Relaxed point defects in MgMoN2 (P63/mmc)

Each is one defect in a periodic cell, named by the atoms that it adds and removes. Nearby atoms may have rearranged, and its site needn't be the most stable one. Unless it was free, the lattice is the bulk crystal's, which may come from another functional.

Mg in place of one N atom (Mg25Mo24N47, charge +3), loosely relaxed in r2SCAN+rVV10:
96
Lattice="8.7125 5.0302 0 0 10.0603 0 0 0 10.5056" pbc="T T T"
Mg 5.821 5.039 0.011
Mg 2.977 5.115 0.003
Mg 1.484 7.452 0.005
Mg 4.261 7.572 0.006
Mg 8.711 10.045 0.01
Mg 2.885 10.072 0.01
Mg 5.739 10.129 0.007
Mg 7.224 12.471 0.004
Mg 4.454 12.595 0.004
Mg 0.028 1.662 0.151
N 4.348 4.191 1.349
N 8.709 11.744 1.35
N 2.903 1.68 1.353
N 1.451 4.204 1.355
N 7.251 4.186 1.355
N 2.901 6.709 1.36
N 5.797 6.717 1.356
N 1.447 9.22 1.354
N 4.351 9.225 1.35
N 7.247 9.228 1.356
N 5.805 11.739 1.359
Mo 5.803 3.356 2.642
Mo 1.447 5.872 2.642
Mo 4.35 5.866 2.641
Mo 7.247 5.872 2.642
Mo 2.901 8.384 2.642
Mo 5.802 8.387 2.65
Mo 8.702 8.395 2.643
Mo 4.354 10.901 2.642
Mo 7.259 10.905 2.641
Mo 2.892 3.354 2.653
Mo 1.463 10.891 2.653
Mo 8.705 13.421 2.653
N 2.9 1.674 3.935
N 1.444 4.188 3.934
N 4.356 4.192 3.924
N 7.26 4.202 3.933
N 0 6.707 3.924
N 2.901 6.704 3.926
N 5.816 6.7 3.928
N 8.711 6.708 3.912
N 1.453 9.228 3.934
N 4.355 9.223 3.925
N 7.27 9.22 3.929
N 5.808 11.742 3.925
Mg -0.001 0.004 5.271
Mg 1.449 2.514 5.271
Mg 4.359 2.517 5.265
Mg 0.002 5.022 5.272
Mg 2.908 5.03 5.265
Mg 5.816 5.034 5.271
Mg 1.452 7.542 5.264
Mg 4.353 7.547 5.264
Mg 7.266 7.542 5.273
Mg 2.899 10.064 5.271
Mg 5.805 10.062 5.264
Mg 7.262 12.572 5.264
N 1.45 0.84 6.621
N 0.001 3.347 6.623
N 2.915 3.359 6.593
N 1.46 5.851 6.592
N 4.372 5.882 6.593
N 7.266 5.871 6.623
N 0.001 8.371 6.592
N 2.889 8.387 6.591
N 5.802 8.387 6.593
N 4.346 10.91 6.592
N 7.256 10.88 6.593
N 5.828 13.417 6.592
Mo 0.004 1.674 7.89
Mo 2.914 1.692 7.89
Mo 1.472 4.188 7.891
Mo 4.396 4.211 7.866
Mo 0.003 6.663 7.865
Mo 2.908 6.708 7.879
Mo 5.806 6.722 7.893
Mo 1.444 9.207 7.89
Mo 4.325 9.239 7.867
Mo 7.247 9.218 7.893
Mo 5.809 11.736 7.879
Mo 7.275 14.238 7.891
N 3.022 3.419 9.124
N 0.003 8.249 9.125
N 5.699 8.448 9.131
N 1.465 5.842 9.17
N 4.377 5.891 9.172
N 2.878 8.388 9.171
N 4.339 10.918 9.171
N 7.251 10.871 9.172
N 5.839 13.417 9.171
N 1.401 0.869 9.262
N 0.008 3.285 9.274
N 7.324 5.896 9.275
Mg 1.893 2.791 10.488
Mg 6.837 7.79 10.484
Mg 8.694 14.572 10.487

Mg in place of one N atom (Mg25Mo24N47, charge -1), loosely relaxed in r2SCAN+rVV10:
96
Lattice="8.7125 5.0302 0 0 10.0603 0 0 0 10.5056" pbc="T T T"
Mg 5.833 5.045 0.032
Mg 2.953 5.081 0.019
Mg 1.469 7.479 0.019
Mg 4.289 7.564 0.019
Mg 8.71 10.031 0.032
Mg 2.874 10.077 0.034
Mg 5.758 10.108 0.019
Mg 7.24 12.507 0.018
Mg 4.421 12.592 0.018
Mg 0.01 1.67 0.895
N 1.486 4.226 1.314
N 4.368 4.199 1.329
N -0.001 6.693 1.329
N 2.904 6.708 1.331
N 5.761 6.719 1.316
N 1.461 9.177 1.316
N 4.345 9.228 1.333
N 7.226 9.256 1.317
N 5.807 11.736 1.33
N 2.947 11.752 1.315
N 7.247 14.205 1.314
Mo 2.919 3.363 2.63
Mo 7.204 5.838 2.644
Mo 1.464 5.868 2.633
Mo 4.348 5.878 2.633
Mo -0.001 8.367 2.632
Mo 2.899 8.373 2.635
Mo 5.797 8.389 2.635
Mo 8.711 8.449 2.644
Mo 4.362 10.908 2.635
Mo 7.248 10.9 2.634
Mo 5.815 13.403 2.633
Mo 1.513 10.863 2.65
N 0.002 1.676 3.907
N 2.945 1.713 3.938
N 1.5 4.205 3.937
N 4.371 4.199 3.924
N 0.001 6.691 3.924
N 2.905 6.705 3.929
N 5.77 6.739 3.94
N 1.442 9.169 3.938
N 4.345 9.228 3.926
N 7.214 9.24 3.94
N 5.81 11.737 3.929
N 7.273 14.204 3.937
Mg 0 0.002 5.212
Mg 1.451 2.514 5.212
Mg 4.364 2.526 5.233
Mg 0 5.011 5.215
Mg 2.917 5.029 5.231
Mg 5.825 5.039 5.215
Mg 1.446 7.533 5.233
Mg 7.262 7.544 5.212
Mg 4.35 7.555 5.233
Mg 2.888 10.07 5.215
Mg 5.796 10.06 5.233
Mg 7.267 12.565 5.232
N 1.445 0.842 6.597
N -0.001 3.347 6.595
N 2.911 3.358 6.579
N 1.454 5.856 6.576
N 4.364 5.876 6.576
N 7.265 5.872 6.595
N -0.001 8.375 6.579
N 2.892 8.388 6.577
N 5.8 8.388 6.58
N 4.346 10.906 6.577
N 7.258 10.887 6.576
N 5.819 13.418 6.576
Mo 0 1.676 7.892
Mo 2.909 1.684 7.871
Mo 1.461 4.191 7.87
Mo 4.381 4.205 7.857
Mo 0.001 6.678 7.857
Mo 2.905 6.707 7.867
Mo 5.804 6.714 7.871
Mo 1.448 9.214 7.871
Mo 4.333 9.235 7.858
Mo 7.253 9.222 7.871
Mo 5.808 11.737 7.867
Mo 7.266 14.245 7.87
N 2.99 3.403 9.123
N 0 8.283 9.122
N 5.724 8.433 9.125
N 1.415 0.859 9.224
N -0.001 3.315 9.221
N 1.458 5.852 9.157
N 4.367 5.881 9.158
N 7.293 5.887 9.221
N 2.887 8.386 9.158
N 4.345 10.911 9.158
N 7.254 10.883 9.157
N 5.825 13.417 9.158
Mg 1.765 2.706 10.421
Mg 6.946 7.726 10.428
Mg 8.705 14.722 10.421

Mg in place of one N atom (Mg25Mo24N47, charge -3), loosely relaxed in r2SCAN+rVV10:
96
Lattice="8.7125 5.0302 0 0 10.0603 0 0 0 10.5056" pbc="T T T"
Mg 2.942 5.063 0.009
Mg 5.844 5.054 0.029
Mg 1.462 7.501 0.01
Mg 4.313 7.563 0.013
Mg 8.711 10.018 0.028
Mg 2.865 10.084 0.032
Mg 5.771 10.089 0.014
Mg 7.25 12.526 0.01
Mg 4.4 12.59 0.009
Mg 0.034 1.65 1.088
N 2.921 1.689 1.327
N 1.474 4.209 1.32
N 4.368 4.197 1.325
N 0.001 6.694 1.326
N 2.904 6.708 1.317
N 5.783 6.717 1.323
N 1.45 9.202 1.328
N 4.346 9.228 1.33
N 7.239 9.24 1.323
N 5.808 11.737 1.317
N 7.257 14.225 1.32
Mo 2.919 3.36 2.631
Mo 1.467 5.872 2.628
Mo 4.344 5.879 2.629
Mo 0.002 8.368 2.632
Mo 2.899 8.368 2.633
Mo 5.8 8.388 2.634
Mo 4.366 10.911 2.633
Mo 7.245 10.904 2.629
Mo 5.813 13.4 2.627
Mo 7.189 5.83 2.704
Mo 8.71 8.462 2.7
Mo 1.533 10.852 2.728
N 4.372 4.2 3.922
N 0.001 6.689 3.922
N 2.903 6.704 3.927
N 4.343 9.229 3.925
N 5.809 11.74 3.927
N 0 1.677 3.96
N 2.967 1.722 3.955
N 1.515 4.217 3.95
N 5.751 6.748 3.954
N 1.444 9.144 3.956
N 7.197 9.251 3.953
N 7.27 14.184 3.952
Mg 1.455 2.516 5.223
Mg 4.368 2.528 5.242
Mg -0.001 5.016 5.214
Mg 2.919 5.031 5.236
Mg 5.819 5.037 5.214
Mg 1.445 7.528 5.242
Mg 7.258 7.547 5.222
Mg 4.344 7.558 5.237
Mg 0 10.056 5.224
Mg 2.893 10.067 5.219
Mg 5.79 10.064 5.237
Mg 7.267 12.561 5.237
N 2.917 3.357 6.566
N 5.813 3.357 6.569
N 1.453 5.862 6.568
N 4.357 5.873 6.566
N 7.25 5.864 6.558
N 0.001 8.369 6.566
N 2.896 8.382 6.569
N 5.795 8.391 6.566
N 8.711 8.394 6.56
N 1.456 10.896 6.554
N 4.353 10.905 6.569
N 7.255 10.894 6.567
Mo 1.457 4.188 7.848
Mo 7.266 14.252 7.849
Mo 4.379 4.206 7.854
Mo 2.904 6.706 7.867
Mo 5.805 6.713 7.852
Mo 8.708 6.707 7.855
Mo 1.456 9.233 7.856
Mo 4.34 9.23 7.861
Mo 7.253 9.221 7.852
Mo 2.894 11.728 7.855
Mo 5.812 11.739 7.867
Mo 8.711 11.708 7.855
N 2.979 3.395 9.13
N 0.002 8.296 9.13
N 5.741 8.422 9.134
N 1.408 0.863 9.219
N 5.822 3.366 9.158
N 1.449 5.851 9.158
N 4.371 5.878 9.164
N 7.275 5.879 9.176
N 2.891 8.389 9.171
N 8.71 8.367 9.175
N 4.345 10.907 9.171
N 7.26 10.88 9.164
Mg 1.682 2.663 10.372
Mg 7.039 7.676 10.389
Mg 8.701 14.813 10.37

Mg in place of one N atom (Mg25Mo24N47, charge +2, atomic moments summing to 0.8 μB), loosely relaxed in r2SCAN+rVV10:
96
Lattice="8.7125 5.0302 0 0 10.0603 0 0 0 10.5056" pbc="T T T"
Mg 0.003 5.01 0.019
Mg 5.828 5.039 0.02
Mg 2.974 5.107 0.012
Mg 1.48 7.455 0.012
Mg 4.262 7.568 0.011
Mg 2.882 10.074 0.016
Mg 5.742 10.131 0.011
Mg 7.229 12.476 0.012
Mg 4.448 12.597 0.012
Mg 8.708 6.706 0.303
N 2.914 1.687 1.345
N 1.485 4.225 1.343
N 4.361 4.194 1.349
N 0.002 6.703 1.348
N 5.801 6.71 1.344
N 1.448 9.215 1.345
N 4.354 9.224 1.345
N 7.258 9.224 1.345
N 7.249 14.209 1.343
N 2.907 6.714 1.355
N 5.805 11.732 1.355
Mo 0.032 3.376 2.642
Mo 2.907 3.36 2.649
Mo 7.252 5.834 2.643
Mo 1.46 5.876 2.644
Mo 4.358 5.872 2.642
Mo 2.905 8.387 2.639
Mo 5.811 8.382 2.644
Mo 1.459 10.901 2.638
Mo 4.356 10.898 2.639
Mo 7.26 10.896 2.642
Mo 5.807 13.404 2.645
Mo 8.708 13.41 2.648
N 0.005 1.676 3.907
N 2.901 1.674 3.933
N 1.465 4.196 3.939
N 4.364 4.194 3.93
N 0.003 6.701 3.928
N 2.908 6.71 3.93
N 5.807 6.716 3.931
N 1.453 9.227 3.931
N 4.355 9.224 3.922
N 7.256 9.219 3.929
N 5.809 11.732 3.93
N 7.265 14.237 3.938
Mg 0 0.004 5.262
Mg 1.448 2.513 5.264
Mg 4.358 2.518 5.258
Mg 2.912 5.033 5.259
Mg 5.819 5.038 5.257
Mg 1.45 7.543 5.257
Mg 4.356 7.549 5.256
Mg 7.265 7.543 5.254
Mg 8.711 10.049 5.258
Mg 2.896 10.065 5.261
Mg 5.806 10.058 5.255
Mg 7.262 12.568 5.259
N 1.443 0.843 6.628
N 2.911 3.359 6.593
N 1.456 5.852 6.59
N 4.368 5.881 6.591
N 7.266 5.874 6.624
N 2.885 8.39 6.59
N 5.799 8.389 6.592
N 8.711 8.376 6.625
N 4.341 10.912 6.59
N 7.255 10.881 6.591
N 5.824 13.419 6.59
N 8.711 13.405 6.592
Mo 2.909 1.693 7.892
Mo 1.467 4.189 7.891
Mo 4.39 4.21 7.865
Mo 0.001 6.668 7.865
Mo 2.904 6.708 7.878
Mo 5.801 6.722 7.89
Mo 8.712 6.707 7.906
Mo 1.44 9.21 7.892
Mo 4.32 9.243 7.864
Mo 7.244 9.22 7.89
Mo 5.807 11.737 7.878
Mo 7.27 14.24 7.89
N 3.014 3.418 9.128
N 5.692 8.451 9.125
N 8.711 13.284 9.126
N 1.462 5.846 9.169
N 4.372 5.89 9.17
N 2.877 8.389 9.171
N 4.338 10.92 9.171
N 7.25 10.874 9.17
N 5.833 13.417 9.169
N 1.388 0.875 9.282
N 7.316 5.902 9.277
N 8.711 8.317 9.277
Mg 1.868 2.775 10.479
Mg 6.833 7.791 10.467
Mg 8.694 14.598 10.477

Mg in place of one N atom (Mg25Mo24N47, charge -2, atomic moments summing to 0.7 μB), loosely relaxed in r2SCAN+rVV10:
96
Lattice="8.7125 5.0302 0 0 10.0603 0 0 0 10.5056" pbc="T T T"
Mg 5.84 5.049 0.029
Mg 2.943 5.067 0.014
Mg 1.464 7.493 0.015
Mg 4.305 7.562 0.016
Mg 8.712 10.023 0.029
Mg 2.87 10.08 0.03
Mg 5.768 10.096 0.016
Mg 7.248 12.522 0.014
Mg 4.408 12.59 0.015
Mg 0.012 1.669 1.05
N 1.476 4.21 1.318
N 4.367 4.198 1.326
N 0 6.695 1.327
N 2.905 6.707 1.321
N 5.779 6.718 1.319
N 1.455 9.194 1.321
N 4.347 9.227 1.331
N 7.236 9.241 1.32
N 2.93 11.749 1.32
N 5.809 11.736 1.322
N 7.256 14.221 1.318
Mo 2.918 3.36 2.63
Mo 1.464 5.87 2.629
Mo 4.349 5.878 2.63
Mo 0.001 8.369 2.631
Mo 2.899 8.369 2.632
Mo 5.799 8.388 2.635
Mo 4.366 10.91 2.632
Mo 7.249 10.9 2.631
Mo 5.813 13.403 2.629
Mo 7.186 5.827 2.693
Mo 8.711 8.468 2.692
Mo 1.523 10.858 2.697
N -0.001 1.677 3.945
N 2.958 1.717 3.948
N 1.514 4.215 3.948
N 4.371 4.199 3.922
N 0.001 6.691 3.922
N 2.905 6.704 3.926
N 1.444 9.155 3.948
N 4.344 9.229 3.924
N 5.811 11.738 3.926
N 7.271 14.187 3.949
N 5.755 6.746 3.952
N 7.201 9.248 3.952
Mg 1.453 2.516 5.22
Mg 4.367 2.527 5.234
Mg 0 5.016 5.215
Mg 2.92 5.032 5.234
Mg 5.82 5.037 5.215
Mg 1.446 7.53 5.235
Mg 7.258 7.546 5.221
Mg 4.346 7.557 5.235
Mg 0 10.059 5.22
Mg 2.891 10.067 5.216
Mg 5.792 10.063 5.235
Mg 7.266 12.56 5.235
N 2.914 3.36 6.572
N 5.812 3.355 6.571
N 1.453 5.863 6.571
N 4.359 5.873 6.573
N 7.253 5.865 6.574
N 2.895 8.384 6.573
N 5.794 8.392 6.573
N 8.712 8.39 6.574
N 1.456 10.896 6.576
N 4.351 10.905 6.573
N 7.257 10.893 6.573
N 8.711 13.401 6.572
Mo 2.91 1.682 7.858
Mo 1.461 4.193 7.855
Mo 4.376 4.203 7.857
Mo 0 6.683 7.857
Mo 2.905 6.706 7.867
Mo 5.803 6.714 7.858
Mo 8.71 6.707 7.866
Mo 1.45 9.214 7.858
Mo 4.335 9.233 7.86
Mo 7.252 9.222 7.858
Mo 5.809 11.737 7.867
Mo 7.264 14.244 7.855
N 2.98 3.397 9.127
N 0 8.295 9.127
N 5.733 8.427 9.129
N 1.426 0.853 9.197
N -0.001 3.332 9.186
N 1.453 5.853 9.159
N 4.368 5.877 9.16
N 7.278 5.879 9.186
N 2.889 8.388 9.162
N 4.345 10.909 9.162
N 7.258 10.883 9.16
N 5.822 13.42 9.159
Mg 1.706 2.666 10.386
Mg 7.007 7.692 10.393
Mg 8.708 14.793 10.386

Mg in place of one Mo atom (Mg25Mo23N48, charge -1, atomic moments summing to 0.9 μB), loosely relaxed in r2SCAN+rVV10:
96
Lattice="8.7125 5.0302 0 0 10.0603 0 0 0 10.5056" pbc="T T T"
Mg 4.363 2.519 0.002
Mg 0 5.017 0.007
Mg 2.904 5.016 0.004
Mg 5.82 5.037 0.006
Mg 1.451 7.537 0.003
Mg 7.254 7.549 0.007
Mg 4.346 7.553 0.005
Mg 5.796 10.065 0.004
Mg 7.272 12.582 0.003
Mg 1.455 2.491 0.055
Mg 0.022 10.07 0.056
Mg 2.885 10.072 0.051
N 1.456 4.175 1.337
N 4.374 4.206 1.335
N 2.905 6.68 1.335
N 5.785 6.719 1.332
N 8.656 6.743 1.329
N 1.463 9.147 1.327
N 4.334 9.235 1.341
N 7.236 9.236 1.332
N 5.831 11.748 1.335
N 8.709 11.716 1.335
N 2.975 11.767 1.326
N 7.273 14.256 1.334
Mg 1.449 0.84 2.625
Mo 2.934 3.358 2.625
Mo 1.452 5.838 2.624
Mo 4.36 5.869 2.624
Mo 7.254 5.901 2.624
Mo 2.872 8.339 2.623
Mo 0.008 8.363 2.625
Mo 5.784 8.396 2.625
Mo 8.671 8.371 2.624
Mo 4.38 10.946 2.622
Mo 7.264 10.897 2.624
Mo 5.834 13.427 2.624
N 1.456 4.175 3.912
N 4.374 4.205 3.912
N 2.906 6.679 3.914
N 5.786 6.718 3.916
N 8.658 6.742 3.921
N 1.462 9.147 3.921
N 4.335 9.235 3.907
N 7.238 9.235 3.916
N 5.833 11.748 3.914
N 8.71 11.716 3.912
N 2.975 11.769 3.921
N 7.273 14.256 3.914
Mg 1.455 2.491 5.194
Mg 4.364 2.518 5.247
Mg 0 5.016 5.241
Mg 2.904 5.017 5.245
Mg 5.82 5.037 5.242
Mg 1.452 7.537 5.245
Mg 7.254 7.548 5.241
Mg 4.346 7.553 5.242
Mg 0.022 10.071 5.193
Mg 2.885 10.071 5.196
Mg 5.796 10.065 5.243
Mg 7.272 12.582 5.245
N 1.452 0.838 6.585
N 0.003 3.352 6.586
N 2.903 3.353 6.587
N 5.811 3.356 6.583
N 1.451 5.865 6.583
N 4.357 5.867 6.583
N 7.263 5.867 6.586
N 0 8.385 6.586
N 2.905 8.384 6.587
N 5.808 8.384 6.583
N 4.356 10.896 6.587
N 7.261 10.898 6.583
Mo 0 1.676 7.877
Mo 1.452 4.189 7.877
Mo 4.356 4.191 7.877
Mo 7.264 4.193 7.877
Mo 0 6.707 7.877
Mo 2.905 6.706 7.876
Mo 5.809 6.707 7.877
Mo 1.453 9.222 7.877
Mo 4.354 9.222 7.877
Mo 7.262 9.221 7.877
Mo 2.905 11.736 7.877
Mo 5.809 11.737 7.876
N 1.452 0.838 9.169
N 0.002 3.353 9.168
N 2.901 3.353 9.167
N 5.81 3.355 9.171
N 1.452 5.867 9.171
N 4.355 5.869 9.171
N 7.262 5.867 9.168
N 2.905 8.384 9.167
N 5.806 8.385 9.171
N 4.356 10.897 9.166
N 7.259 10.899 9.171
N 8.712 13.416 9.167

Mo in place of one N atom (Mg24Mo25N47, charge +1), loosely relaxed in r2SCAN+rVV10:
96
Lattice="8.7125 5.0302 0 0 10.0603 0 0 0 10.5056" pbc="T T T"
Mg 5.808 4.994 0.018
Mg 1.423 7.512 0.004
Mg 4.147 7.545 0.014
Mg 2.904 10.028 0.019
Mg 7.29 12.54 0.003
Mg 4.565 12.57 0.014
Mg 8.711 14.909 0.025
Mo 8.712 7.352 0.52
N 1.411 4.018 1.296
N 4.351 4.155 1.332
N 0 6.664 1.328
N 2.861 6.664 1.342
N 7.303 9.046 1.293
N 1.463 9.181 1.327
N 4.363 9.186 1.333
N 5.853 11.691 1.342
N 7.248 14.208 1.327
N 5.683 6.646 1.371
N 3.031 11.675 1.367
Mo 2.927 3.3 2.642
Mo 1.433 5.832 2.627
Mo 4.322 5.826 2.646
Mo 7.248 5.859 2.589
Mo 5.787 8.331 2.643
Mo 0.001 8.362 2.619
Mo 2.89 8.359 2.632
Mo 1.467 10.888 2.59
Mo 4.39 10.858 2.646
Mo 7.282 10.861 2.627
Mo 5.821 13.387 2.632
Mo 8.711 8.372 2.75
N 0.002 1.644 3.916
N 4.372 4.166 3.924
N 0.003 6.681 3.914
N 2.882 6.683 3.92
N 5.791 6.684 3.924
N 1.44 9.202 3.907
N 4.345 9.196 3.923
N 2.925 11.716 3.925
N 5.835 11.715 3.92
N 7.277 14.232 3.907
N 1.494 4.176 3.951
N 7.223 9.208 3.952
Mg 0.001 0.005 5.233
Mg 1.463 2.507 5.247
Mg 2.91 5.029 5.242
Mg 5.826 5.031 5.23
Mg 1.445 7.545 5.24
Mg 4.344 7.546 5.238
Mg 7.252 7.536 5.247
Mg 2.889 10.061 5.231
Mg 5.805 10.059 5.242
Mg 4.371 12.577 5.238
Mg 7.27 12.576 5.24
Mg 0.002 5.024 5.252
N 1.444 0.862 6.607
N 0.001 3.366 6.586
N 2.923 3.376 6.564
N 5.838 3.377 6.575
N 1.449 5.887 6.578
N 4.362 5.895 6.566
N 7.268 5.892 6.606
N 0 8.405 6.592
N 2.875 8.407 6.575
N 5.79 8.406 6.563
N 4.352 10.926 6.567
N 7.265 10.918 6.579
Mo 4.398 4.233 7.84
Mo 4.317 9.264 7.84
Mo 0.001 1.715 7.887
Mo 2.922 1.716 7.854
Mo 1.472 4.219 7.856
Mo 7.278 4.215 7.887
Mo 0.002 6.714 7.871
Mo 2.899 6.726 7.864
Mo 5.795 6.747 7.854
Mo 1.437 9.246 7.888
Mo 7.244 9.248 7.856
Mo 5.817 11.756 7.863
N 0.004 3.365 9.145
N 3.032 3.447 9.088
N 5.681 8.479 9.088
N 1.429 0.926 9.249
N 5.843 3.375 9.153
N 1.461 5.871 9.162
N 4.368 5.904 9.158
N 7.28 5.954 9.247
N 0 8.368 9.162
N 2.871 8.407 9.153
N 4.346 10.935 9.158
N 7.255 10.899 9.162
Mg 2.135 2.516 10.427
Mg 6.575 7.541 10.426
Mg 0.001 5.032 10.48
Mg 2.927 5.057 10.503
Mg 5.788 10.084 10.504

Mo in place of one N atom (Mg24Mo25N47, charge -1), loosely relaxed in r2SCAN+rVV10:
96
Lattice="8.7125 5.0302 0 0 10.0603 0 0 0 10.5056" pbc="T T T"
Mg 5.828 5.041 0.016
Mg 2.935 5.064 -0.001
Mg 1.444 7.511 0.021
Mg 4.336 7.551 0.021
Mg 7.147 7.56 0.005
Mg 8.696 10.025 0.04
Mg 2.868 10.058 0.038
Mg 5.775 10.072 0.022
Mg 7.258 12.557 0.019
Mg 8.676 14.995 0.007
N 2.877 1.727 1.263
N 1.483 4.153 1.274
N 4.365 4.2 1.321
N 2.897 6.684 1.327
N 5.779 6.704 1.336
N 4.323 9.214 1.344
N 5.78 11.745 1.326
N 8.686 11.714 1.343
N 7.243 14.231 1.335
Mo 0.622 2.059 1.354
N 1.467 9.118 1.378
N 7.175 9.29 1.381
Mo 2.911 3.358 2.594
Mo 5.789 3.352 2.629
Mo 1.438 5.851 2.633
Mo 4.343 5.858 2.63
Mo 7.257 5.869 2.617
Mo 4.335 10.899 2.632
Mo 8.697 13.369 2.648
Mo 2.898 8.314 2.655
Mo 5.757 8.396 2.651
Mo 7.193 10.933 2.654
Mo 8.566 8.561 2.795
Mo 1.534 10.693 2.784
N 2.928 1.695 3.935
N 1.48 4.204 3.94
N 4.348 4.189 3.906
N 2.901 6.671 3.938
N 5.78 6.707 3.927
N 4.317 9.213 3.94
N 8.686 11.71 3.94
N 5.774 11.757 3.936
N 7.246 14.229 3.925
N 8.665 6.677 4.003
N 1.42 9.066 4.024
N 7.109 9.28 4.031
Mg 1.433 2.504 5.215
Mg 4.352 2.525 5.229
Mg 2.909 5.024 5.23
Mg 5.818 5.036 5.214
Mg 4.35 7.543 5.245
Mg 7.256 12.572 5.244
Mg 8.691 15.072 5.249
Mg 1.439 7.493 5.274
Mg 7.233 7.535 5.253
Mg 2.887 10.034 5.255
Mg 5.755 10.077 5.275
Mg 8.682 10.062 5.26
N 2.921 3.364 6.541
N 1.45 5.874 6.578
N 4.367 5.884 6.567
N 7.251 5.863 6.586
N 2.906 8.377 6.598
N 5.797 8.389 6.602
N 8.705 8.39 6.576
N 1.455 10.888 6.571
N 4.361 10.893 6.576
N 7.257 10.902 6.6
N 5.828 13.414 6.567
N 8.71 13.4 6.6
Mo 1.467 4.215 7.826
Mo 4.403 4.217 7.828
Mo 2.936 11.733 7.821
Mo 0.001 6.7 7.889
Mo 2.908 6.709 7.876
Mo 5.811 6.712 7.873
Mo 8.707 6.701 7.853
Mo 1.457 9.214 7.877
Mo 4.353 9.222 7.887
Mo 7.26 9.224 7.881
Mo 5.815 11.736 7.877
Mo 7.269 14.249 7.873
N 3.051 3.437 9.063
N 7.26 5.867 9.149
N 1.458 10.883 9.138
N 5.823 3.364 9.156
N 1.457 5.855 9.164
N 4.372 5.875 9.155
N 0.004 8.367 9.174
N 2.898 8.381 9.178
N 5.795 8.395 9.175
N 8.711 8.384 9.15
N 4.347 10.908 9.162
N 7.257 10.893 9.181
Mg 1.696 2.629 10.004
Mg 4.405 12.588 10.504

Mo in place of one N atom (Mg24Mo25N47, charge -3), loosely relaxed in r2SCAN+rVV10:
96
Lattice="8.7125 5.0302 0 0 10.0603 0 0 0 10.5056" pbc="T T T"
Mg 1.473 2.518 0.017
Mg 4.356 2.518 0.025
Mg 0.012 4.993 0.046
Mg 2.937 5.042 0.022
Mg 5.845 5.037 0.045
Mg 1.448 7.543 0.025
Mg 4.334 7.562 0.004
Mg 0.007 10.041 0.02
Mg 2.873 10.078 0.021
Mg 5.783 10.071 0.004
Mg 7.266 12.54 0.022
N 2.91 1.682 1.33
N 4.385 4.182 1.33
N 0.023 6.687 1.332
N 2.931 6.731 1.316
N 5.823 6.759 1.252
N 1.451 9.215 1.33
N 4.331 9.237 1.309
N 7.222 9.187 1.254
N 5.801 11.702 1.316
N 1.544 4.277 1.368
N 7.233 14.13 1.367
Mo 8.068 7.081 1.53
Mo 1.451 0.84 2.639
Mo 2.956 3.374 2.649
Mo 4.379 5.884 2.626
Mo 2.912 8.396 2.627
Mo 5.785 8.398 2.582
Mo 4.35 10.887 2.627
Mo 7.258 10.873 2.628
Mo 1.533 5.914 2.652
Mo 0.009 8.33 2.65
Mo 5.809 13.322 2.652
Mo 0.18 3.616 2.821
Mo 7.126 5.582 2.818
N 4.399 4.181 3.941
N 0.032 6.677 3.942
N 2.946 6.738 3.932
N 1.46 9.196 3.935
N 4.349 9.226 3.919
N 2.931 11.745 3.935
N 5.802 11.687 3.933
N 0.046 1.652 4.007
N 1.649 4.266 4.05
N 5.77 6.701 3.952
N 7.247 9.26 3.954
N 7.294 14.046 4.05
Mg 1.479 2.513 5.238
Mg 1.461 7.543 5.235
Mg 7.278 7.536 5.181
Mg 4.367 7.558 5.222
Mg 0.016 10.039 5.237
Mg 5.803 10.045 5.222
Mg 2.896 10.066 5.211
Mg 4.363 12.57 5.235
Mg 0.041 5.037 5.253
Mg 5.823 4.993 5.252
Mg 2.981 5.058 5.275
Mg 7.275 12.497 5.274
N 7.255 5.851 6.55
N 5.797 8.39 6.542
N 0.012 3.367 6.55
N 2.923 3.355 6.595
N 1.464 5.883 6.591
N 4.356 5.863 6.577
N 0.008 8.366 6.595
N 2.892 8.384 6.569
N 1.468 10.889 6.574
N 4.35 10.909 6.569
N 7.265 10.901 6.578
N 5.801 13.397 6.591
Mo 0.008 1.672 7.83
Mo 5.794 6.698 7.819
Mo 4.327 9.239 7.838
Mo 7.261 9.239 7.819
Mo 2.902 1.679 7.871
Mo 1.462 4.199 7.861
Mo 4.362 4.188 7.886
Mo 0.006 6.704 7.886
Mo 2.907 6.711 7.877
Mo 1.449 9.223 7.871
Mo 5.807 11.733 7.877
Mo 7.259 14.24 7.861
N 1.445 0.842 9.144
N 0.02 3.382 9.102
N 7.245 5.836 9.102
N 5.712 8.439 9.085
N 2.904 3.359 9.176
N 1.459 5.868 9.177
N 4.369 5.873 9.159
N 2.896 8.396 9.162
N 4.342 10.899 9.161
N 7.262 10.885 9.159
N 5.812 13.408 9.177
N 8.707 13.411 9.176
Mg 7.121 7.622 10.049
